Relaxed surfaces of Cs3PdPb4 (Pmmn)

Miller indices refer to the conventional cell with roughly a = 7.7 Å, b = 14.5 Å, c = 6.5 Å. A slab's termination, or an adsorbate's site, needn't be the most stable one. Unless it was free, the lattice is the bulk crystal's, which may come from another functional.

A (010) slab (6 Cs, 8 Pb and 2 Pd atoms), relaxed in r2SCAN:
16
Lattice="6.3929 0 0 0 7.7621 0 0 0 31.2241" pbc="T T F"
Cs 2.04 5.822 8.493
Pb 5.19 5.822 10.344
Cs 6.376 1.941 11.474
Pb 3.191 4.124 12.016
Pd 1.003 5.822 12.003
Pb 3.191 7.519 12.016
Pb 5.2 5.822 13.663
Cs 4.391 1.941 15.383
Cs 2.002 5.822 15.841
Pb 1.193 1.941 17.561
Pb 3.202 0.243 19.208
Pd 5.39 1.941 19.222
Pb 3.202 3.638 19.208
Cs 0.017 5.822 19.75
Pb 1.203 1.941 20.881
Cs 4.353 1.941 22.731

A (010) slab (6 Cs, 8 Pb and 2 Pd atoms), relaxed in r2SCAN:
16
Lattice="6.3929 0 0 0 7.7621 0 0 0 30.4866" pbc="T T F"
Cs 3.65 1.941 8.575
Pb 5.534 5.822 9.851
Pb 3.519 4.199 11.634
Pd 1.247 5.822 11.609
Pb 3.519 7.444 11.634
Cs 0.359 1.941 12.038
Pb 5.52 5.822 13.341
Cs 4.097 1.941 15.096
Cs 2.296 5.822 15.391
Pb 0.873 1.941 17.146
Cs 6.034 5.822 18.448
Pb 2.874 0.318 18.853
Pd 5.146 1.941 18.878
Pb 2.874 3.563 18.853
Pb 0.859 1.941 20.635
Cs 2.743 5.822 21.911

A (110) slab (12 Cs, 16 Pb and 4 Pd atoms), relaxed in r2SCAN:
32
Lattice="6.3929 0 0 0 16.4251 0 0 0 30.0613" pbc="T T F"
Cs 6.27 10.446 8.161
Cs 2.073 6.517 9.918
Cs 4.362 15.047 9.903
Pb 3.089 10.732 10.054
Pb 3.19 2.52 10.188
Pb 1.141 13.046 10.828
Pb 5.256 4.74 10.856
Pd 5.313 11.532 11.494
Pd 1.033 3.311 11.752
Pb 1.062 10.006 12.264
Pb 5.226 1.798 12.451
Pb 3.12 12.214 13.028
Pb 3.292 4.093 13.169
Cs 4.282 8.171 13.399
Cs 2.047 16.381 13.421
Cs 6.248 13.27 14.972
Cs 0.145 5.071 15.089
Cs 4.346 1.96 16.64
Cs 2.111 10.169 16.662
Pb 3.101 14.248 16.892
Pb 3.273 6.127 17.033
Pb 1.167 0.117 17.61
Pb 5.331 8.335 17.797
Pd 5.36 15.03 18.31
Pd 1.08 6.809 18.567
Pb 5.252 5.295 19.234
Pb 1.137 13.601 19.206
Pb 3.203 15.82 19.873
Pb 3.304 7.608 20.008
Cs 4.32 11.824 20.144
Cs 2.031 3.294 20.158
Cs 0.123 7.895 21.9

A (120) slab (18 Cs, 24 Pb and 6 Pd atoms), relaxed in r2SCAN with the first 28 atoms held:
48
Lattice="6.3929 0 0 0 21.2258 0 0 0 35.177" pbc="T T F"
Cs 2.184 0.189 13.483
Pd 5.222 5.37 13.618
Cs 0.268 15.982 13.618
Cs 2.184 10.55 13.753
Pb 2.99 6.58 14.747
Pb 0.992 4.215 14.856
Pb 5.401 19.975 15.027
Pb 3.402 17.61 15.136
Cs 4.209 13.64 16.13
Cs 6.125 8.208 16.265
Pd 1.171 18.821 16.265
Cs 4.209 2.776 16.4
Pb 3.402 20.032 17.394
Pb 5.401 17.667 17.503
Pb 0.992 12.201 17.674
Pb 2.99 9.836 17.783
Cs 2.184 5.866 18.777
Cs 0.268 0.434 18.912
Pd 5.222 11.047 18.912
Cs 2.184 16.227 19.047
Pb 2.99 12.257 20.041
Pb 0.992 9.892 20.15
Pb 5.401 4.426 20.321
Pb 3.402 2.062 20.43
Cs 4.209 19.317 21.424
Pd 1.171 3.272 21.559
Cs 6.125 13.885 21.559
Cs 4.209 8.453 21.693
Cs 0.278 10.949 8.165
Cs 2.305 15.829 8.796
Pb 3.462 11.925 9.738
Pb 5.467 14.295 9.854
Cs 6.164 3.144 10.937
Pd 1.259 13.042 10.942
Cs 4.178 8.001 11.03
Pb 5.453 11.864 12.094
Pb 3.433 14.199 12.17
Pb 0.988 6.553 12.421
Pb 2.992 4.17 12.499
Pb 3.349 4.551 22.693
Pb 5.355 2.195 22.817
Pb 1.025 17.942 22.877
Pb 2.947 15.519 23.094
Pd 5.193 16.813 24.083
Cs 2.106 0.791 24.456
Pb 3.032 18.135 25.243
Pb 0.962 15.818 25.436
Cs 4.139 14.727 26.993

A (100) slab (12 Cs, 16 Pb and 4 Pd atoms), relaxed in r2SCAN:
32
Lattice="6.3929 0 0 0 14.4753 0 0 0 31.3337" pbc="T T F"
Pb 3.437 10.857 8.425
Cs 2.226 7.262 9.752
Cs 2.226 14.451 9.752
Cs 6.043 3.619 9.982
Pb 5.419 9.182 10.127
Pb 5.419 12.531 10.127
Pd 1.213 10.857 10.168
Pb 2.901 3.619 11.838
Pb 3.434 10.857 11.802
Pb 0.939 1.937 13.526
Pd 5.15 3.619 13.458
Pb 0.939 5.301 13.526
Cs 4.182 7.409 13.793
Cs 4.182 14.304 13.793
Cs 0.277 10.857 13.964
Pb 2.972 3.619 15.151
Pb 3.421 10.857 16.183
Cs 6.116 3.619 17.37
Cs 2.211 0.171 17.54
Cs 2.211 7.067 17.54
Pb 5.454 9.174 17.807
Pb 5.454 12.539 17.807
Pd 1.243 10.857 17.875
Pb 2.959 3.619 19.532
Pb 3.492 10.857 19.495
Pb 0.974 1.944 21.206
Pd 5.18 3.619 21.166
Pb 0.974 5.293 21.206
Cs 0.35 10.857 21.352
Cs 4.167 0.024 21.582
Cs 4.167 7.213 21.582
Pb 2.956 3.619 22.909
